Relaxed surfaces of SnMg27Cd8Te36 (P-4m2)

Miller indices refer to the conventional cell with roughly a = 13.7 Å, c = 12.8 Å. A slab's termination, or an adsorbate's site, needn't be the most stable one. Unless it was free, the lattice is the bulk crystal's, which may come from another functional.

A (100) slab (8 Cd, 27 Mg, 1 Sn and 36 Te atoms), relaxed in r2SCAN with the first 24 atoms held:
72
Lattice="12.9815 0 0 0 13.8135 0 0 0 25.9257" pbc="T T F"
Te 11.202 0 11.597
Te 4.851 0 11.822
Mg 3.291 2.327 11.757
Mg 9.691 2.34 11.769
Te 4.859 4.637 11.775
Te 11.362 4.595 11.798
Mg 3.221 6.907 11.794
Mg 9.767 6.907 11.792
Te 4.859 9.177 11.775
Te 11.362 9.219 11.798
Mg 3.291 11.486 11.757
Mg 9.691 11.473 11.769
Sn 0 0 14.097
Mg 6.491 0 14.097
Te 8.13 2.275 14.097
Te 1.779 2.5 14.097
Cd 6.498 4.61 14.097
Mg 12.975 4.639 14.097
Te 1.617 6.907 14.097
Te 8.177 6.907 14.097
Cd 6.498 9.203 14.097
Mg 12.975 9.175 14.097
Te 1.779 11.314 14.097
Te 8.13 11.539 14.097
Te 4.931 0 6.998
Te 11.482 0 6.985
Te 4.915 4.615 6.974
Te 4.915 9.199 6.974
Te 11.504 4.591 7.074
Te 11.504 9.223 7.074
Mg 3.663 2.307 7.724
Mg 10.191 2.288 7.724
Mg 3.641 6.907 7.727
Mg 10.221 6.907 7.723
Mg 3.663 11.507 7.724
Mg 10.191 11.525 7.724
Mg 12.931 0 9.348
Cd 6.408 0 9.397
Cd 6.412 4.635 9.357
Mg 12.944 4.594 9.44
Cd 6.412 9.179 9.357
Mg 12.944 9.22 9.44
Te 1.587 2.291 9.535
Te 8.076 2.32 9.488
Te 1.571 6.907 9.539
Te 8.135 6.907 9.511
Te 1.587 11.522 9.535
Te 8.076 11.493 9.488
Te 4.812 0 16.331
Te 4.816 4.635 16.384
Te 11.317 4.587 16.352
Te 4.816 9.178 16.384
Te 11.317 9.226 16.352
Mg 3.241 2.322 16.511
Mg 9.643 2.327 16.506
Mg 3.171 6.907 16.47
Mg 9.726 6.907 16.47
Mg 3.241 11.491 16.511
Mg 9.643 11.486 16.506
Te 11.191 0 16.63
Cd 6.95 0 18.126
Mg 0.431 4.596 18.136
Cd 6.958 4.642 18.147
Mg 0.431 9.217 18.136
Cd 6.958 9.172 18.147
Mg 0.433 0 18.232
Te 1.74 2.311 18.833
Te 1.702 6.907 18.816
Te 1.74 11.502 18.833
Te 8.24 2.32 18.906
Te 8.351 6.907 18.886
Te 8.24 11.494 18.906

A (111) slab (16 Cd, 54 Mg, 2 Sn and 72 Te atoms), relaxed in r2SCAN with the first 65 atoms held:
144
Lattice="18.9561 0 0 8.89 16.7422 0 0 0 29.99" pbc="T T F"
Te 13.937 2.723 11.42
Mg 15.073 5.263 11.728
Mg 11.722 10.845 11.723
Mg 27.298 16.402 11.806
Te 17.849 5.033 12.065
Te 14.499 10.611 12.074
Te 11.129 16.194 12.059
Mg 3.348 2.013 12.382
Mg 18.961 7.573 12.37
Mg 15.571 13.189 12.378
Te 18.353 13.097 12.513
Te 6.123 1.771 12.729
Te 21.74 7.384 12.724
Mg 22.906 9.921 13.009
Mg 19.514 15.583 13.024
Mg 7.209 4.334 13.085
Te 9.976 4.113 13.408
Te 6.707 9.688 13.382
Te 22.278 15.272 13.364
Cd 14.506 1.128 13.702
Cd 11.131 6.692 13.655
Cd 7.81 12.289 13.693
Te 17.32 0.927 14.043
Te 13.937 6.469 13.985
Te 10.633 12.091 13.981
Mg 18.428 3.482 14.33
Mg 14.997 9.027 14.336
Mg 11.722 14.648 14.327
Te 2.255 3.267 14.644
Te 17.738 8.602 14.652
Te 14.499 14.405 14.672
Mg 6.718 0.223 14.995
Mg 3.348 5.829 14.995
Sn 18.956 11.397 14.995
Te 9.5 0.002 15.318
Te 6.123 5.592 15.346
Te 21.996 11.162 15.338
Mg 10.588 2.569 15.663
Mg 7.239 8.151 15.66
Mg 22.906 13.782 15.654
Te 10.015 7.932 15.947
Te 13.356 2.332 16.009
Te 25.663 13.519 16.005
Cd 14.506 4.918 16.297
Cd 11.157 10.512 16.288
Cd 26.781 16.102 16.335
Te 17.32 4.672 16.608
Te 13.976 10.28 16.627
Te 10.645 15.912 16.582
Mg 2.858 1.718 16.905
Mg 18.408 7.216 16.981
Mg 14.997 12.868 16.966
Te 5.63 1.474 17.261
Te 21.195 7.056 17.266
Te 17.738 12.727 17.477
Mg 6.718 4.039 17.608
Mg 22.332 9.599 17.62
Mg 18.961 15.227 17.612
Te 9.5 3.818 17.931
Te 6.141 9.391 17.925
Te 21.74 14.966 17.916
Mg 10.624 6.377 18.184
Mg 13.947 0.785 18.267
Mg 7.239 11.95 18.262
Te 10.015 11.762 18.57
Sn 19.111 1.652 6.922
Te 18.773 4.681 7.329
Te 2.563 0.086 7.513
Te 14.938 10.788 7.456
Te 6.78 2 8.045
Te 22.417 7.491 8.015
Te 18.884 13.103 7.977
Mg 19.729 7.109 8.369
Mg 16.138 12.913 8.389
Mg 4.107 2.094 8.457
Te 10.691 4.418 8.602
Te 7.26 10.006 8.628
Te 22.846 15.456 8.651
Cd 7.982 4.243 9.088
Cd 23.494 9.796 9.08
Cd 20.085 15.295 9.072
Te 14.616 6.634 9.411
Te 11.136 12.322 9.422
Te 17.762 1.177 9.549
Mg 15.006 1.001 9.6
Mg 11.948 6.632 9.617
Mg 15.454 9.306 9.602
Mg 8.477 12.209 9.709
Mg 12.02 14.934 9.665
Mg 18.906 3.734 9.87
Te 18.37 8.94 10.027
Te 14.862 14.754 10.121
Mg 19.374 11.581 10.219
Te 2.766 3.655 10.278
Mg 7.176 0.514 10.365
Mg 3.914 6.19 10.404
Te 9.968 0.384 10.813
Te 22.156 11.507 10.848
Te 6.662 5.936 10.881
Cd 7.816 8.544 10.943
Cd 11.109 2.994 10.971
Mg 23.321 14.062 10.997
Te 10.608 8.29 11.392
Te 26.087 13.895 11.455
Te 16.719 0.605 18.63
Te 13.409 6.212 18.593
Mg 14.484 8.785 18.949
Cd 17.861 3.21 18.986
Cd 11.111 14.398 18.959
Te 1.745 2.934 19.161
Te 17.304 8.52 19.181
Te 13.928 14.107 19.216
Mg 2.895 5.456 19.581
Mg 15.036 16.664 19.579
Mg 18.355 11.065 19.653
Te 17.818 16.43 19.842
Te 5.702 5.098 19.98
Te 21.332 10.881 20.004
Mg 10.906 9.739 20.249
Mg 14.435 4.399 20.346
Mg 6.91 7.616 20.264
Mg 26.654 15.505 20.325
Mg 10.513 3.653 20.45
Mg 22.186 13.804 20.39
Te 12.901 2.149 20.533
Mg 24.194 10.676 20.506
Te 25.008 13.269 20.537
Te 9.649 7.326 20.605
Cd 2.654 1 20.938
Cd 18.189 6.552 20.924
Cd 14.788 12.077 20.911
Te 13.404 9.729 21.322
Te 10.138 15.384 21.431
Te 16.871 4.189 21.454
Mg 18.437 14.287 21.463
Mg 6.796 3.04 21.58
Mg 21.99 8.678 21.699
Mg 10.797 0.663 21.761
Te 5.191 0.879 22.002
Te 20.723 6.353 21.982
Te 17.309 11.916 22.061
Te 5.65 8.88 22.424
Te 20.852 14.959 22.531
Te 9.295 2.906 22.73

A (211) slab (16 Cd, 54 Mg, 2 Sn and 72 Te atoms), relaxed in r2SCAN with the first 54 atoms held:
144
Lattice="18.9561 0 0 1.176 23.4257 0 0 0 25.3584" pbc="T T F"
Mg 13.414 4.745 10.723
Mg 1.171 12.549 10.749
Mg 7.866 20.351 10.702
Te 3.36 1.159 10.918
Te 10.156 8.941 10.923
Te 16.81 16.794 10.922
Mg 6.116 1.524 11.162
Mg 12.924 9.257 11.154
Mg 19.574 17.124 11.244
Te 2.812 5.725 11.386
Te 16.222 21.323 11.412
Te 9.487 13.557 11.465
Cd 5.626 6.029 11.64
Cd 12.307 13.799 11.662
Cd 19.041 21.655 11.654
Te 14.524 2.438 11.881
Te 2.284 10.256 11.883
Te 9.003 18.07 11.883
Mg 17.3 2.782 12.125
Mg 5.059 10.585 12.124
Mg 11.791 18.317 12.098
Te 14.009 6.959 12.343
Te 1.742 14.796 12.335
Te 8.202 22.585 12.333
Mg 16.784 7.303 12.59
Mg 4.524 15.112 12.565
Sn 11.242 22.92 12.578
Te 6.744 3.691 12.825
Te 13.486 11.468 12.768
Te 1.227 19.336 12.835
Mg 9.508 4.099 13.042
Mg 16.252 11.825 13.028
Mg 4.003 19.638 13.032
Te 18.389 0.487 13.302
Te 6.195 8.293 13.261
Te 12.878 16.042 13.297
Cd 2.256 0.769 13.509
Cd 9.001 8.616 13.494
Cd 15.692 16.377 13.509
Te 17.893 4.996 13.748
Te 5.612 12.81 13.747
Te 12.46 20.399 13.832
Mg 1.725 5.276 13.917
Mg 8.385 13.158 14.002
Mg 15.201 20.905 13.988
Te 17.348 9.526 14.213
Te 5.119 17.33 14.181
Te 10.669 1.924 14.352
Mg 13.451 2.056 14.448
Mg 1.171 9.874 14.412
Mg 7.894 17.67 14.433
Te 16.842 14.035 14.642
Te 10.118 6.288 14.663
Te 4.536 21.847 14.668
Te 3.252 4.07 6.971
Te 10.003 11.684 7.003
Te 16.64 19.666 7.13
Te 14.863 0.414 7.51
Te 2.589 8.377 7.516
Te 9.258 16.126 7.519
Mg 5.672 4.087 8.039
Mg 12.427 11.81 8.044
Mg 19.1 19.639 8.087
Te 14.252 4.909 8.154
Te 2.015 12.809 8.189
Te 8.684 20.715 8.165
Cd 17.265 0.994 8.489
Cd 4.988 8.868 8.529
Cd 11.668 16.618 8.489
Te 7.034 1.772 8.556
Te 13.849 9.532 8.553
Te 1.509 17.324 8.616
Mg 11.172 20.946 8.91
Mg 16.71 5.315 8.977
Te 6.684 6.534 9.022
Mg 4.486 13.119 8.983
Te 13.368 14.297 9.042
Te 1.162 22.085 9.017
Mg 9.564 2.106 9.319
Mg 16.356 9.837 9.411
Mg 4.036 17.605 9.413
Cd 2.383 3.575 9.485
Te 18.452 3.226 9.615
Cd 9.176 11.401 9.551
Te 12.913 18.859 9.623
Mg 15.757 19.186 9.603
Te 6.252 11.072 9.679
Mg 9.269 6.652 9.817
Mg 15.953 14.46 9.845
Te 12.364 23.364 9.796
Mg 3.727 22.242 9.853
Te 17.888 7.653 10.027
Mg 14.073 0.268 10.101
Mg 1.783 8.052 10.082
Te 5.643 15.461 10.056
Mg 8.513 15.88 10.093
Te 10.597 4.371 10.514
Te 17.325 12.196 10.501
Te 5.059 19.935 10.507
Mg 13.116 6.498 15.003
Mg 0.782 14.4 14.99
Mg 7.42 22.2 15.039
Te 2.767 2.982 15.162
Te 9.447 10.847 15.194
Te 16.201 18.595 15.225
Mg 6.764 10.423 15.312
Mg 13.513 18.194 15.317
Mg 5.526 3.272 15.378
Cd 12.466 10.92 15.382
Cd 19.088 18.948 15.431
Te 2.068 7.486 15.518
Te 15.77 23.149 15.521
Te 8.815 15.327 15.665
Mg 6.191 14.835 15.81
Mg 17.418 0.19 15.949
Mg 4.752 7.781 15.96
Mg 11.586 15.533 15.96
Te 13.819 4.138 16.196
Cd 8.031 5.901 16.239
Te 1.285 11.994 16.184
Te 8.138 19.801 16.155
Mg 16.573 4.449 16.319
Cd 14.778 13.655 16.253
Cd 2.514 21.533 16.328
Mg 9.109 0.779 16.369
Mg 16.078 8.472 16.421
Mg 3.474 16.453 16.427
Mg 10.837 19.974 16.432
Te 6.472 1.01 16.656
Te 13.367 8.672 16.725
Te 0.846 16.594 16.724
Mg 3.875 12.188 16.84
Mg 13.655 22.804 17.021
Mg 0.963 3.777 17.174
Te 5.668 5.434 17.239
Te 12.404 13.166 17.23
Te 19.09 21.134 17.304
Te 5.384 9.983 17.528
Te 12.101 17.733 17.524
Te 17.723 2.258 17.656
Te 17.236 6.62 17.994
Te 4.719 14.603 17.982
Te 11.334 22.294 18.05
Sn 1.161 6.52 18.179
